Relaxed surfaces of InIrB2O6 (R-3)

Miller indices refer to the conventional cell with roughly a = 4.8 Å, c = 15.1 Å. A slab's termination, or an adsorbate's site, needn't be the most stable one. Unless it was free, the lattice is the bulk crystal's, which may come from another functional.

A (0001) slab with CO added as an adsorbate (16 B, 1 C, 8 In, 8 Ir and 49 O atoms), relaxed in r2SCAN with the first 22 atoms held:
82
Lattice="4.7648 8.2529 0 -4.7648 8.2529 0 0 0 24.3905" pbc="T T F"
In -0.022 0.051 6.017
In -0.021 8.302 6.017
O -2.95 8.147 7.208
O 1.816 8.148 7.208
O -0.784 1.639 7.258
O 1.376 2.642 7.274
B 0.022 2.803 7.324
O -3.161 5.766 7.337
O 1.603 5.767 7.337
O -1.009 6.805 7.305
O 3.756 6.804 7.304
B -2.393 6.856 7.306
B 2.372 6.856 7.306
O -0.784 9.892 7.258
O 1.376 10.895 7.275
B 0.022 11.056 7.324
O -0.621 3.989 7.389
O -0.62 12.242 7.388
Ir 0.01 5.496 8.443
Ir -2.4 9.642 8.416
Ir 2.364 9.642 8.416
Ir 0.01 13.748 8.443
B 0 0.012 9.632
B 2.371 4.116 9.595
O 0.657 7.058 9.645
B 0 8.265 9.632
B 2.371 12.369 9.595
O 0.657 15.31 9.645
O 1 4.181 9.652
O -1.644 5.266 9.654
O -1.371 8.315 9.665
O 3.394 8.315 9.665
O -4.042 9.43 9.654
O 0.722 9.431 9.654
O -1.774 11.141 9.669
O 2.99 11.14 9.669
O 1 12.433 9.651
O -1.644 13.519 9.653
In -2.373 6.871 10.942
In 2.392 6.872 10.942
In -0.017 11.008 10.95
In -0.017 2.756 10.95
O -0.745 4.361 12.24
O 1.375 5.449 12.242
O -0.616 6.74 12.225
O -3.111 8.449 12.241
O 1.653 8.449 12.239
O -1.018 9.564 12.227
O 3.746 9.565 12.229
O -3.046 10.821 12.246
O 1.719 10.822 12.246
O -0.747 12.615 12.236
O 1.375 13.7 12.241
O -0.616 14.992 12.223
B 0.004 5.512 12.298
B -2.389 9.614 12.26
B 2.375 9.615 12.261
B 0.003 13.764 12.296
Ir 2.363 4.131 13.447
Ir 2.365 12.385 13.449
Ir -4.754 8.237 13.477
Ir 0.011 8.238 13.478
O -1.771 5.637 14.51
O 2.996 5.636 14.51
O -1.382 2.823 14.59
B 0.002 2.771 14.588
O 0.773 3.859 14.557
B -2.412 6.824 14.573
B 2.353 6.822 14.571
O -3.766 6.987 14.625
O 0.999 6.986 14.622
O -1.604 7.988 14.639
O 3.16 7.986 14.636
B 0.002 11.022 14.587
O -1.381 11.072 14.58
O 0.769 12.116 14.55
O 0.558 1.479 14.685
O 0.561 9.733 14.687
In -2.366 9.582 15.868
In 2.396 9.573 15.877
C -0.27 12.685 17.271
O -0.186 13.781 17.514

A (0001) slab with H2O added as an adsorbate (16 B, 2 H, 8 In, 8 Ir and 49 O atoms), relaxed in r2SCAN with the first 22 atoms held:
83
Lattice="4.7648 8.2529 0 -4.7648 8.2529 0 0 0 24.3905" pbc="T T F"
In -0.022 0.051 6.017
In -0.021 8.302 6.017
O -2.95 8.147 7.208
O 1.816 8.148 7.208
O -0.784 1.639 7.258
O 1.376 2.642 7.274
B 0.022 2.803 7.324
O -3.161 5.766 7.337
O 1.603 5.767 7.337
O -1.009 6.805 7.305
O 3.756 6.804 7.304
B -2.393 6.856 7.306
B 2.372 6.856 7.306
O -0.784 9.892 7.258
O 1.376 10.895 7.275
B 0.022 11.056 7.324
O -0.621 3.989 7.389
O -0.62 12.242 7.388
Ir 0.01 5.496 8.443
Ir -2.4 9.642 8.416
Ir 2.364 9.642 8.416
Ir 0.01 13.748 8.443
B 0.002 0.009 9.634
B 2.37 4.115 9.596
O 0.654 7.059 9.641
B -0.003 8.265 9.631
O 0.718 9.432 9.645
B 2.373 12.372 9.597
O 0.999 4.182 9.654
O -1.641 5.267 9.661
O -1.374 8.318 9.675
O 3.396 8.311 9.655
O -4.037 9.428 9.666
O -1.778 11.138 9.673
O 2.992 11.143 9.666
O 1.002 12.437 9.652
O -1.645 13.516 9.65
O 0.659 15.309 9.651
In 2.39 6.867 10.933
In -0.016 11.01 10.943
In -0.021 2.758 10.951
In -2.368 6.874 10.955
O 1.381 5.447 12.248
O -0.61 6.736 12.236
O 1.638 8.447 12.205
O 3.735 9.548 12.205
O -1.009 9.576 12.246
B 2.365 9.61 12.241
O 1.713 10.818 12.228
O -0.749 12.612 12.231
O 1.359 13.724 12.248
O -0.63 14.994 12.226
O -0.736 4.356 12.256
B 0.009 5.511 12.307
O -3.089 8.45 12.283
B -2.38 9.623 12.256
O -3.053 10.822 12.265
B -0.012 13.77 12.29
Ir 2.343 12.393 13.432
Ir 2.373 4.144 13.457
Ir 0.052 8.236 13.489
Ir 4.755 8.246 13.474
O -1.819 5.632 14.54
O 3.034 5.644 14.529
B -0.059 2.836 14.598
O -1.423 2.857 14.589
B 2.384 6.826 14.575
O 1.027 6.966 14.607
O 3.154 8.008 14.638
B 0.042 11.02 14.594
O -1.349 11.078 14.626
O 0.773 12.133 14.586
O 0.475 1.534 14.687
O 0.768 3.894 14.681
B -2.375 6.831 14.684
O 0.602 9.739 14.7
O -3.673 7.23 14.838
O -1.423 7.905 14.837
In -2.444 9.517 15.52
In 2.411 9.584 15.95
H 1.418 3.537 16.223
O -2.945 11.212 16.947
H -2.145 11.686 17.209

A (0001) slab with H2O added as an adsorbate (16 B, 2 H, 8 In, 8 Ir and 49 O atoms), relaxed in r2SCAN with the first 22 atoms held:
83
Lattice="4.7648 8.2529 0 -4.7648 8.2529 0 0 0 24.3905" pbc="T T F"
In -0.022 0.051 6.017
In -0.021 8.302 6.017
O -2.95 8.147 7.208
O 1.816 8.148 7.208
O -0.784 1.639 7.258
O 1.376 2.642 7.274
B 0.022 2.803 7.324
O -3.161 5.766 7.337
O 1.603 5.767 7.337
O -1.009 6.805 7.305
O 3.756 6.804 7.304
B -2.393 6.856 7.306
B 2.372 6.856 7.306
O -0.784 9.892 7.258
O 1.376 10.895 7.275
B 0.022 11.056 7.324
O -0.621 3.989 7.389
O -0.62 12.242 7.388
Ir 0.01 5.496 8.443
Ir -2.4 9.642 8.416
Ir 2.364 9.642 8.416
Ir 0.01 13.748 8.443
B 0.004 0.013 9.632
B 2.37 4.116 9.598
O 1 4.179 9.649
O 0.66 7.06 9.636
B -0.001 8.264 9.631
B 2.37 12.368 9.597
O 0.655 15.31 9.647
O -1.643 5.264 9.66
O -1.373 8.316 9.673
O 3.399 8.32 9.664
O -4.037 9.43 9.659
O 0.719 9.431 9.651
O -1.777 11.139 9.676
O 2.989 11.14 9.669
O 0.998 12.434 9.652
O -1.641 13.516 9.657
In -0.02 2.752 10.948
In -2.383 6.867 10.946
In 2.407 6.881 10.934
In -0.02 11.008 10.949
O 1.384 5.453 12.207
O -0.612 6.739 12.195
O 1.657 8.446 12.228
O 3.742 9.587 12.243
O 1.697 10.814 12.241
O 1.373 13.681 12.244
O -0.604 14.997 12.242
O -0.721 4.354 12.257
B 0.01 5.518 12.251
O -3.105 8.446 12.254
B -2.394 9.62 12.265
O -1.021 9.581 12.254
B 2.371 9.616 12.261
O -3.063 10.819 12.266
O -0.752 12.61 12.268
B 0.003 13.764 12.329
Ir 2.367 4.16 13.442
Ir 2.359 12.363 13.45
Ir -4.75 8.243 13.483
Ir 0.023 8.234 13.471
O 3.037 5.668 14.491
O -1.717 5.596 14.559
B -2.383 6.782 14.614
B 2.383 6.839 14.564
O -3.72 6.967 14.637
O 1.014 6.951 14.593
O 3.155 8.018 14.643
B 0.01 11.027 14.621
O 0.781 12.11 14.592
O 0.589 1.55 14.741
B -0.08 2.744 14.669
O -1.423 2.803 14.651
O 0.692 3.926 14.687
O -1.554 7.939 14.714
O 0.532 9.721 14.734
O -1.38 11.114 14.666
H 0.153 4.748 14.795
In -2.318 9.545 15.728
In 2.331 9.518 15.996
O -2.538 9.776 17.676
H -1.928 10.433 18.027

A (0001) slab with H2O added as an adsorbate (16 B, 2 H, 8 In, 8 Ir and 49 O atoms), relaxed in r2SCAN with the first 22 atoms held:
83
Lattice="4.7648 8.2529 0 -4.7648 8.2529 0 0 0 24.3905" pbc="T T F"
In -0.022 0.051 6.017
In -0.021 8.302 6.017
O -2.95 8.147 7.208
O 1.816 8.148 7.208
O -0.784 1.639 7.258
O 1.376 2.642 7.274
B 0.022 2.803 7.324
O -3.161 5.766 7.337
O 1.603 5.767 7.337
O -1.009 6.805 7.305
O 3.756 6.804 7.304
B -2.393 6.856 7.306
B 2.372 6.856 7.306
O -0.784 9.892 7.258
O 1.376 10.895 7.275
B 0.022 11.056 7.324
O -0.621 3.989 7.389
O -0.62 12.242 7.388
Ir 0.01 5.496 8.443
Ir -2.4 9.642 8.416
Ir 2.364 9.642 8.416
Ir 0.01 13.748 8.443
B 0.004 0.013 9.632
B 2.37 4.116 9.598
O 1 4.179 9.649
O 0.66 7.06 9.636
B -0.001 8.264 9.631
B 2.37 12.368 9.597
O 0.655 15.31 9.647
O -1.643 5.264 9.66
O -1.373 8.316 9.673
O 3.399 8.32 9.663
O -4.037 9.43 9.659
O 0.719 9.431 9.651
O -1.777 11.139 9.676
O 2.989 11.14 9.669
O 0.998 12.434 9.652
O -1.641 13.517 9.657
In -0.02 2.752 10.948
In -2.384 6.868 10.946
In 2.406 6.882 10.934
In -0.02 11.009 10.949
O 1.383 5.454 12.206
O -0.613 6.74 12.195
O 1.657 8.446 12.228
O 3.742 9.587 12.242
O 1.697 10.814 12.241
O 1.372 13.682 12.244
O -0.605 14.998 12.242
O -0.72 4.355 12.256
B 0.01 5.519 12.251
O -3.105 8.447 12.254
B -2.395 9.622 12.265
O -1.022 9.582 12.253
B 2.371 9.617 12.261
O -3.064 10.821 12.265
O -0.752 12.611 12.267
B 0.003 13.765 12.328
Ir 2.367 4.162 13.441
Ir 2.36 12.364 13.449
Ir -4.75 8.244 13.483
Ir 0.022 8.235 13.47
O 3.036 5.669 14.49
O -1.422 2.804 14.65
O -1.718 5.596 14.56
B -2.386 6.781 14.615
B 2.381 6.841 14.562
O -3.723 6.966 14.637
O 1.012 6.952 14.594
O 3.153 8.02 14.64
B 0.01 11.03 14.621
O 0.782 12.111 14.591
O 0.591 1.551 14.736
B -0.078 2.743 14.666
O 0.694 3.925 14.689
O -1.557 7.94 14.712
O 0.528 9.723 14.735
O -1.381 11.12 14.666
H 0.157 4.747 14.801
In -2.308 9.547 15.726
In 2.328 9.52 15.993
O -2.478 9.725 17.685
H -2.154 10.578 17.991

A (0001) slab (16 B, 8 In, 8 Ir and 48 O atoms), relaxed in r2SCAN with the first 22 atoms held:
80
Lattice="4.7648 8.2529 0 -4.7648 8.2529 0 0 0 24.3905" pbc="T T F"
In -0.022 0.051 6.017
In -0.021 8.302 6.017
O -2.95 8.147 7.208
O 1.816 8.148 7.208
O -0.784 1.639 7.258
O 1.376 2.642 7.274
B 0.022 2.803 7.324
O -3.161 5.766 7.337
O 1.603 5.767 7.337
O -1.009 6.805 7.305
O 3.756 6.804 7.304
B -2.393 6.856 7.306
B 2.372 6.856 7.306
O -0.784 9.892 7.258
O 1.376 10.895 7.275
B 0.022 11.056 7.324
O -0.621 3.989 7.389
O -0.62 12.242 7.388
Ir 0.01 5.496 8.443
Ir -2.4 9.642 8.416
Ir 2.364 9.642 8.416
Ir 0.01 13.748 8.443
B 0 0.012 9.632
B 2.371 4.116 9.595
O 0.657 7.058 9.644
B 0 8.265 9.632
B 2.371 12.369 9.595
O 0.657 15.31 9.645
O 1 4.181 9.651
O -1.644 5.266 9.654
O -1.371 8.315 9.665
O 3.394 8.315 9.665
O -4.042 9.431 9.654
O 0.722 9.431 9.654
O -1.775 11.14 9.669
O 2.99 11.14 9.669
O 1 12.433 9.651
O -1.644 13.518 9.653
In -2.373 6.871 10.942
In 2.392 6.871 10.942
In -0.017 2.756 10.95
In -0.017 11.009 10.95
O -0.745 4.361 12.239
O 1.375 5.446 12.241
O -0.615 6.74 12.222
O -3.111 8.449 12.239
O 1.652 8.449 12.237
O -1.019 9.566 12.227
O 3.746 9.565 12.228
O -3.047 10.823 12.248
O 1.718 10.822 12.248
O -0.747 12.614 12.239
O 1.374 13.7 12.241
O -0.616 14.992 12.224
B 0.004 5.511 12.297
B -2.39 9.616 12.261
B 2.375 9.615 12.26
B 0.003 13.764 12.297
Ir 2.364 12.385 13.449
Ir 2.364 4.132 13.45
Ir -4.754 8.238 13.476
Ir 0.011 8.238 13.476
O -1.77 5.639 14.502
O 2.996 5.638 14.504
O -1.381 2.823 14.587
B 0.003 2.772 14.587
O 0.772 3.861 14.557
B -2.412 6.825 14.569
B 2.353 6.824 14.568
O -3.766 6.988 14.622
O 0.999 6.983 14.615
O -1.604 7.988 14.635
O 3.159 7.988 14.634
B 0.003 11.024 14.587
O -1.381 11.075 14.589
O 0.771 12.113 14.555
O 0.559 1.48 14.683
O 0.559 9.732 14.685
In -2.37 9.576 15.874
In 2.397 9.578 15.875
